Relaxed structures from a DFT study of Mg on Ga's site at the As core of the Lomer edge dislocation in GaAs (F-43m)

They can include metastable forms and reference structures, such as a clean host or a free molecule. Learned potentials proposed many of the starting structures, and made any amorphous part.

The defect in the dipole's cell (As280Ga279Mg, net moment 0.5 μB), relaxed in r2SCAN:
560
Lattice="19.9079 -20.1493 -2.0116 19.9108 20.1493 1.9971 0 0 16.0337" pbc="T T T"
Ga 19.957 -18 -0.008
As 22.05 -16.563 -0.01
As 18.085 -16.501 -0.009
Ga 24.44 -12.284 -0.01
Ga 20.449 -12.247 -0.01
Ga 16.551 -12.141 -0.008
Ga 12.634 -11.979 -0.006
As 26.515 -10.885 -0.009
As 18.537 -10.753 -0.008
As 22.461 -10.811 -0.01
As 10.617 -10.673 -0.004
As 14.641 -10.677 -0.008
Ga 8.626 -6.674 -0.002
Ga 12.601 -6.675 -0.007
Ga 16.506 -6.564 -0.008
Ga 20.378 -6.477 -0.009
Ga 24.396 -6.462 -0.009
Ga 28.505 -6.38 -0.033
Ga 32.548 -6.381 -0.034
As 10.615 -5.365 -0.004
As 6.721 -5.225 -0.002
As 14.508 -5.225 -0.006
As 18.361 -5.037 -0.007
As 22.324 -5.027 -0.007
As 26.369 -4.974 -0.003
As 34.682 -4.975 -0.005
As 30.526 -4.896 -0.018
Ga 9.394 -1.242 -0.005
Ga 11.828 -1.244 -0.002
Ga 5.552 -0.823 -0.002
Ga 15.674 -0.823 -0.006
Ga 1.545 -0.741 -0.002
Ga 19.686 -0.741 -0.007
Ga 23.716 -0.697 -0.008
Ga 37.337 -0.696 -0.015
Ga 27.753 -0.601 -0.004
Ga 33.3 -0.601 -0.008
As 19.564 -19.399 1.996
Ga 18.3 -15.089 1.996
Ga 22.264 -15.14 1.995
As 20.336 -13.668 1.995
As 24.351 -13.739 1.993
As 16.478 -13.517 1.997
Ga 18.54 -9.36 1.996
Ga 22.468 -9.364 1.994
Ga 26.517 -9.387 1.994
Ga 30.526 -9.393 1.993
Ga 10.616 -9.331 1.999
Ga 14.633 -9.332 1.996
As 8.606 -8.016 2.002
As 12.627 -8.016 1.998
As 16.584 -7.932 1.997
As 20.478 -7.9 1.996
As 24.473 -7.927 1.994
As 28.516 -7.87 1.993
Ga 10.609 -4.033 2
Ga 6.839 -3.865 2.003
Ga 14.385 -3.865 1.997
Ga 18.156 -3.626 1.996
Ga 22.115 -3.594 1.996
Ga 26.193 -3.494 1.994
Ga 34.86 -3.494 1.991
Mg 30.527 -3.225 1.995
As 8.787 -2.517 1.998
As 12.437 -2.518 2.003
As 5.12 -2.214 2.002
As 16.107 -2.213 1.999
As 20.036 -2.144 1.997
As 24.026 -2.114 1.996
As 37.025 -2.114 1.99
As 28.109 -1.954 1.995
As 32.944 -1.953 1.991
Ga 8.186 1.908 2
Ga 13.039 1.907 2.002
Ga 4.059 2.099 2.002
Ga 17.171 2.097 1.999
Ga 21.184 2.148 1.998
Ga 25.116 2.219 1.996
Ga 35.939 2.22 1.989
Ga 28.797 2.673 1.994
Ga 32.257 2.673 1.993
As 10.614 3.104 2.001
As 6.244 3.465 2
As 14.985 3.461 2.002
As 19.091 3.583 2
As 23.058 3.647 1.998
As 26.773 3.931 1.995
As 34.28 3.932 1.991
As 30.527 4.277 1.993
Ga 8.604 7.72 2
Ga 12.63 7.72 2
Ga 16.701 7.863 2.001
Ga 20.692 7.9 1.999
Ga 24.592 8.007 1.997
Ga 28.51 8.17 1.994
As 10.617 9.242 2.002
As 14.627 9.262 2.001
As 18.681 9.335 2.001
As 22.605 9.394 1.998
As 26.503 9.472 1.996
Ga 24.634 13.584 1.997
Ga 16.747 13.686 2
Ga 20.763 13.672 1.998
As 18.819 15.121 1.999
As 22.779 15.11 1.997
Ga 19.955 -18.001 4.001
As 22.048 -16.564 3.999
As 18.084 -16.5 4.003
Ga 24.44 -12.284 3.997
Ga 20.449 -12.247 3.999
Ga 16.55 -12.142 4.001
Ga 12.633 -11.979 4.002
As 26.515 -10.885 3.997
As 18.536 -10.753 4
As 22.46 -10.811 3.998
As 10.617 -10.672 4.004
As 14.641 -10.677 4.001
Ga 8.626 -6.674 4.007
Ga 12.601 -6.675 4.001
Ga 16.506 -6.564 4.001
Ga 20.378 -6.476 4
Ga 24.397 -6.462 3.997
Ga 28.504 -6.381 4.019
Ga 32.55 -6.381 4.019
As 10.615 -5.365 4.005
As 6.721 -5.225 4.007
As 14.508 -5.225 4.003
As 18.362 -5.037 4
As 22.324 -5.027 3.998
As 26.369 -4.974 3.991
As 34.683 -4.974 3.988
As 30.526 -4.898 4.007
Ga 9.394 -1.242 4.004
Ga 11.828 -1.244 4.006
Ga 5.552 -0.823 4.007
Ga 15.673 -0.823 4.003
Ga 1.545 -0.741 4.008
Ga 19.686 -0.741 4.002
Ga 23.716 -0.697 4
Ga 37.337 -0.696 3.994
Ga 27.752 -0.601 3.992
Ga 33.301 -0.6 3.99
As 7.748 0.526 4.004
As 13.479 0.523 4.007
As 3.68 0.696 4.006
As 17.55 0.695 4.004
As 21.576 0.75 4.003
As 25.588 0.845 4.012
As 35.465 0.846 4.004
As 29.278 1.333 3.998
As 31.775 1.333 3.997
Ga 10.616 4.635 4.005
Ga 6.408 4.91 4.005
Ga 14.822 4.907 4.006
Ga 18.876 5.007 4.004
Ga 22.843 5.059 4.004
Ga 26.68 5.303 3.999
Ga 34.374 5.303 3.995
Ga 30.527 5.575 3.997
As 8.584 6.212 4.005
As 12.649 6.212 4.005
As 16.789 6.407 4.006
As 20.806 6.478 4.005
As 24.665 6.631 4.001
As 28.517 6.837 3.999
As 32.537 6.838 3.996
Ga 14.627 10.762 4.004
Ga 18.675 10.783 4.004
Ga 22.602 10.788 4.002
Ga 26.508 10.817 4.001
As 16.67 12.22 4.004
As 20.663 12.247 4.002
As 24.558 12.216 4.001
As 12.627 12.279 4.004
Ga 22.983 16.523 4.001
Ga 19.028 16.555 4.002
As 21.104 18.005 4
As 19.552 -19.402 6.004
Ga 18.299 -15.09 6.007
Ga 22.263 -15.141 6.003
As 20.335 -13.669 6.004
As 24.35 -13.74 6.001
As 16.477 -13.517 6.006
Ga 18.539 -9.36 6.004
Ga 22.466 -9.365 6.002
Ga 26.504 -9.403 6.008
Ga 10.615 -9.33 6.008
Ga 14.633 -9.332 6.005
As 8.606 -8.015 6.011
As 12.627 -8.016 6.006
As 16.584 -7.932 6.005
As 20.477 -7.9 6.004
As 24.471 -7.929 6.001
As 28.504 -7.894 6.008
Ga 10.609 -4.033 6.008
Ga 6.836 -3.864 6.011
Ga 14.388 -3.864 6.006
Ga 18.165 -3.625 6.004
Ga 22.137 -3.596 6.002
Ga 26.231 -3.521 5.993
Ga 34.823 -3.522 5.991
Ga 30.528 -3.428 5.985
As 8.786 -2.517 6.007
As 12.438 -2.518 6.012
As 5.114 -2.215 6.01
As 16.113 -2.214 6.007
As 20.051 -2.146 6.005
As 24.06 -2.116 6.002
As 36.991 -2.116 5.996
As 28.221 -2.022 5.986
As 32.831 -2.022 5.983
Ga 8.185 1.908 6.009
Ga 13.04 1.906 6.01
Ga 4.057 2.099 6.011
Ga 17.172 2.097 6.008
Ga 21.186 2.147 6.007
Ga 25.114 2.218 6.014
Ga 35.94 2.219 6.007
Ga 28.795 2.678 5.995
Ga 32.258 2.677 5.994
As 10.614 3.104 6.009
As 6.243 3.465 6.008
As 14.986 3.461 6.011
As 19.092 3.583 6.009
As 23.058 3.648 6.011
As 26.771 3.933 6.004
As 34.282 3.933 6
As 30.527 4.279 6.002
Ga 8.604 7.72 6.01
Ga 12.63 7.72 6.01
Ga 16.701 7.863 6.009
Ga 20.693 7.9 6.009
Ga 24.592 8.007 6.006
Ga 28.51 8.17 6.003
As 10.617 9.242 6.008
As 14.627 9.263 6.008
As 18.681 9.335 6.009
As 22.606 9.394 6.007
As 26.503 9.472 6.005
Ga 24.634 13.584 6.006
Ga 16.747 13.686 6.007
Ga 20.763 13.672 6.007
As 18.818 15.121 6.005
As 22.779 15.11 6.005
Ga 19.949 -18.003 8.008
As 22.044 -16.566 8.006
As 18.074 -16.509 8.008
Ga 24.436 -12.289 8.008
Ga 20.449 -12.246 8.007
Ga 16.549 -12.141 8.009
Ga 12.633 -11.977 8.011
As 26.511 -10.894 8.009
As 18.536 -10.753 8.009
As 22.46 -10.811 8.006
As 10.617 -10.671 8.013
As 14.64 -10.676 8.009
Ga 8.625 -6.674 8.015
Ga 12.601 -6.674 8.01
Ga 16.507 -6.563 8.009
Ga 20.379 -6.476 8.008
Ga 24.39 -6.469 8.005
Ga 28.473 -6.387 8.005
Ga 32.579 -6.388 8.004
As 10.615 -5.364 8.013
As 6.72 -5.225 8.015
As 14.509 -5.225 8.011
As 18.363 -5.037 8.009
As 22.326 -5.027 8.007
As 26.363 -4.975 8.003
As 34.688 -4.976 8.001
As 30.526 -4.861 8.02
Ga 9.393 -1.242 8.012
Ga 11.828 -1.243 8.014
Ga 5.547 -0.824 8.015
Ga 15.678 -0.823 8.011
Ga 1.535 -0.743 8.015
Ga 19.696 -0.743 8.01
Ga 23.735 -0.7 8.007
Ga 37.318 -0.699 8
Ga 27.826 -0.633 7.995
Ga 33.228 -0.633 7.992
As 7.745 0.525 8.012
As 13.481 0.522 8.015
As 3.674 0.694 8.014
As 17.556 0.693 8.012
As 21.589 0.746 8.01
As 25.625 0.821 8.008
As 35.429 0.822 8.001
As 29.282 1.341 8.003
As 31.771 1.341 8.002
Ga 10.616 4.633 8.014
Ga 6.406 4.909 8.013
Ga 14.824 4.906 8.014
Ga 18.877 5.006 8.013
Ga 22.844 5.058 8.014
Ga 26.681 5.304 8.007
Ga 34.373 5.305 8.003
Ga 30.527 5.575 8.006
As 8.583 6.21 8.013
As 12.649 6.209 8.013
As 16.79 6.406 8.013
As 20.807 6.478 8.014
As 24.666 6.631 8.01
As 28.518 6.839 8.008
As 32.536 6.839 8.005
Ga 10.618 10.743 8.017
Ga 14.639 10.746 8.019
Ga 18.677 10.782 8.012
Ga 22.603 10.788 8.011
Ga 26.509 10.818 8.009
As 16.672 12.219 8.01
As 20.664 12.247 8.011
As 24.558 12.216 8.01
As 12.639 12.254 8.019
Ga 22.974 16.523 8.009
Ga 19.006 16.553 8.008
As 21.09 18.003 8.008
As 19.552 -19.402 10.012
Ga 18.298 -15.09 10.008
Ga 22.26 -15.144 10.01
As 20.334 -13.669 10.01
As 24.347 -13.744 10.01
As 16.477 -13.518 10.013
Ga 18.539 -9.36 10.012
Ga 22.465 -9.367 10.011
Ga 26.505 -9.399 10.01
Ga 10.615 -9.33 10.017
Ga 14.633 -9.331 10.013
As 8.605 -8.015 10.02
As 12.627 -8.015 10.015
As 16.584 -7.932 10.014
As 20.478 -7.9 10.012
As 24.471 -7.929 10.011
As 28.512 -7.883 10.01
Ga 10.609 -4.033 10.017
Ga 6.835 -3.864 10.02
Ga 14.389 -3.863 10.014
Ga 18.167 -3.625 10.013
Ga 22.141 -3.596 10.012
Ga 26.233 -3.525 10.011
Ga 34.821 -3.526 10.009
Ga 30.527 -3.369 10.01
As 8.786 -2.517 10.015
As 12.438 -2.518 10.02
As 5.112 -2.215 10.019
As 16.115 -2.214 10.016
As 20.054 -2.147 10.014
As 24.066 -2.117 10.013
As 36.985 -2.117 10.007
As 28.228 -2.022 10.011
As 32.825 -2.023 10.008
Ga 8.183 1.906 10.017
Ga 13.041 1.905 10.018
Ga 4.053 2.097 10.019
Ga 17.176 2.095 10.016
Ga 21.192 2.145 10.014
Ga 25.131 2.203 10.013
Ga 35.923 2.204 10.006
Ga 28.794 2.675 10.01
Ga 32.26 2.675 10.009
As 10.614 3.102 10.017
As 6.241 3.463 10.016
As 14.989 3.459 10.018
As 19.096 3.58 10.016
As 23.068 3.639 10.015
As 26.772 3.932 10.012
As 34.281 3.932 10.008
As 30.526 4.275 10.01
Ga 8.603 7.714 10.019
Ga 12.631 7.713 10.019
Ga 16.705 7.858 10.019
Ga 20.693 7.901 10.016
Ga 24.593 8.008 10.014
Ga 28.51 8.172 10.011
As 10.617 9.234 10.018
As 14.631 9.254 10.02
As 18.681 9.334 10.017
As 22.606 9.394 10.015
As 26.503 9.473 10.013
Ga 24.634 13.585 10.014
Ga 16.755 13.679 10.015
Ga 20.763 13.672 10.015
As 18.816 15.122 10.014
As 22.778 15.111 10.013
Ga 19.954 -18.002 12.015
As 22.047 -16.565 12.015
As 18.084 -16.501 12.012
Ga 24.436 -12.289 12.012
Ga 20.448 -12.248 12.015
Ga 16.55 -12.142 12.017
Ga 12.633 -11.979 12.019
As 26.511 -10.894 12.012
As 18.536 -10.754 12.016
As 22.459 -10.813 12.015
As 10.616 -10.672 12.021
As 14.64 -10.677 12.017
Ga 8.625 -6.674 12.024
Ga 12.601 -6.674 12.018
Ga 16.507 -6.563 12.017
Ga 20.379 -6.476 12.016
Ga 24.39 -6.469 12.017
Ga 28.473 -6.388 12.015
Ga 32.579 -6.388 12.015
As 10.615 -5.364 12.022
As 6.72 -5.225 12.023
As 14.509 -5.225 12.019
As 18.363 -5.037 12.018
As 22.326 -5.027 12.018
As 26.363 -4.975 12.019
As 34.688 -4.976 12.017
As 30.526 -4.861 11.999
Ga 9.393 -1.242 12.021
Ga 11.828 -1.243 12.023
Ga 5.547 -0.824 12.023
Ga 15.678 -0.823 12.019
Ga 1.535 -0.743 12.024
Ga 19.696 -0.743 12.018
Ga 23.735 -0.7 12.019
Ga 37.318 -0.699 12.013
Ga 27.826 -0.634 12.027
Ga 33.228 -0.633 12.024
As 7.745 0.525 12.021
As 13.482 0.522 12.023
As 3.674 0.694 12.023
As 17.556 0.693 12.02
As 21.589 0.747 12.019
As 25.625 0.821 12.019
As 35.428 0.822 12.011
As 29.282 1.341 12.017
As 31.771 1.342 12.016
Ga 10.616 4.63 12.021
Ga 6.405 4.906 12.021
Ga 14.825 4.903 12.022
Ga 18.879 5.003 12.02
Ga 22.844 5.058 12.016
Ga 26.681 5.304 12.016
Ga 34.373 5.304 12.012
Ga 30.527 5.575 12.013
As 8.582 6.206 12.021
As 12.65 6.205 12.021
As 16.793 6.401 12.022
As 20.808 6.477 12.019
As 24.666 6.631 12.017
As 28.518 6.838 12.014
As 32.536 6.839 12.011
Ga 10.618 10.742 12.021
Ga 14.638 10.749 12.021
Ga 18.677 10.78 12.021
Ga 22.602 10.788 12.019
Ga 26.508 10.818 12.018
As 16.672 12.218 12.021
As 20.663 12.247 12.019
As 24.557 12.216 12.018
As 12.631 12.266 12.021
Ga 22.972 16.523 12.018
Ga 19.002 16.553 12.019
As 21.086 18.002 12.017
As 19.564 -19.399 14.02
Ga 18.3 -15.089 14.019
Ga 22.264 -15.141 14.019
As 20.335 -13.669 14.019
As 24.35 -13.739 14.019
As 16.478 -13.518 14.022
Ga 18.539 -9.361 14.02
Ga 22.465 -9.366 14.019
Ga 26.504 -9.403 14.013
Ga 10.615 -9.331 14.025
Ga 14.633 -9.332 14.021
As 8.606 -8.016 14.027
As 12.627 -8.016 14.023
As 16.584 -7.933 14.021
As 20.477 -7.9 14.02
As 24.47 -7.93 14.021
As 28.504 -7.894 14.012
Ga 10.609 -4.033 14.025
Ga 6.836 -3.864 14.028
Ga 14.388 -3.864 14.023
Ga 18.165 -3.625 14.022
Ga 22.137 -3.596 14.023
Ga 26.231 -3.521 14.029
Ga 34.823 -3.521 14.027
Ga 30.527 -3.43 14.034
As 8.786 -2.517 14.024
As 12.438 -2.518 14.029
As 5.114 -2.215 14.028
As 16.113 -2.214 14.024
As 20.05 -2.146 14.023
As 24.06 -2.116 14.023
As 36.991 -2.116 14.017
As 28.222 -2.022 14.036
As 32.83 -2.023 14.033
Ga 8.185 1.907 14.025
Ga 13.04 1.905 14.026
Ga 4.057 2.098 14.027
Ga 17.172 2.096 14.024
Ga 21.187 2.146 14.021
Ga 25.115 2.218 14.013
Ga 35.939 2.219 14.006
Ga 28.795 2.677 14.026
Ga 32.258 2.677 14.024
As 10.614 3.102 14.026
As 6.243 3.464 14.025
As 14.987 3.46 14.027
As 19.093 3.582 14.025
As 23.058 3.647 14.019
As 26.771 3.933 14.019
As 34.282 3.933 14.015
As 30.527 4.278 14.017
Ga 8.602 7.714 14.024
Ga 12.631 7.713 14.024
Ga 16.705 7.858 14.024
Ga 20.694 7.899 14.024
Ga 24.593 8.007 14.022
Ga 28.51 8.17 14.019
As 10.617 9.234 14.024
As 14.631 9.254 14.022
As 18.682 9.333 14.025
As 22.606 9.394 14.023
As 26.503 9.472 14.021
Ga 24.634 13.585 14.022
Ga 16.754 13.679 14.026
Ga 20.763 13.672 14.024
As 18.816 15.122 14.024
As 22.778 15.111 14.022
As 7.748 0.526 16.029
As 13.479 0.523 16.032
As 3.68 0.696 16.031
As 17.55 0.694 16.029
As 21.577 0.75 16.026
As 25.589 0.844 16.015
As 35.464 0.845 16.008
As 29.279 1.333 16.023
As 31.775 1.334 16.022
Ga 10.616 4.633 16.03
Ga 6.407 4.909 16.03
Ga 14.823 4.906 16.031
Ga 18.876 5.006 16.029
Ga 22.843 5.058 16.026
Ga 26.68 5.303 16.024
Ga 34.374 5.303 16.02
Ga 30.527 5.575 16.022
As 8.583 6.21 16.031
As 12.649 6.209 16.031
As 16.789 6.406 16.031
As 20.806 6.478 16.029
As 24.665 6.631 16.026
As 28.517 6.837 16.024
As 32.537 6.838 16.021
Ga 10.618 10.743 16.026
Ga 14.639 10.746 16.024
Ga 18.677 10.781 16.029
Ga 22.603 10.787 16.027
Ga 26.509 10.817 16.026
As 16.672 12.218 16.03
As 20.664 12.247 16.027
As 24.558 12.215 16.026
As 12.639 12.254 16.023
Ga 22.974 16.523 16.027
Ga 19.006 16.553 16.029
As 21.09 18.003 16.026
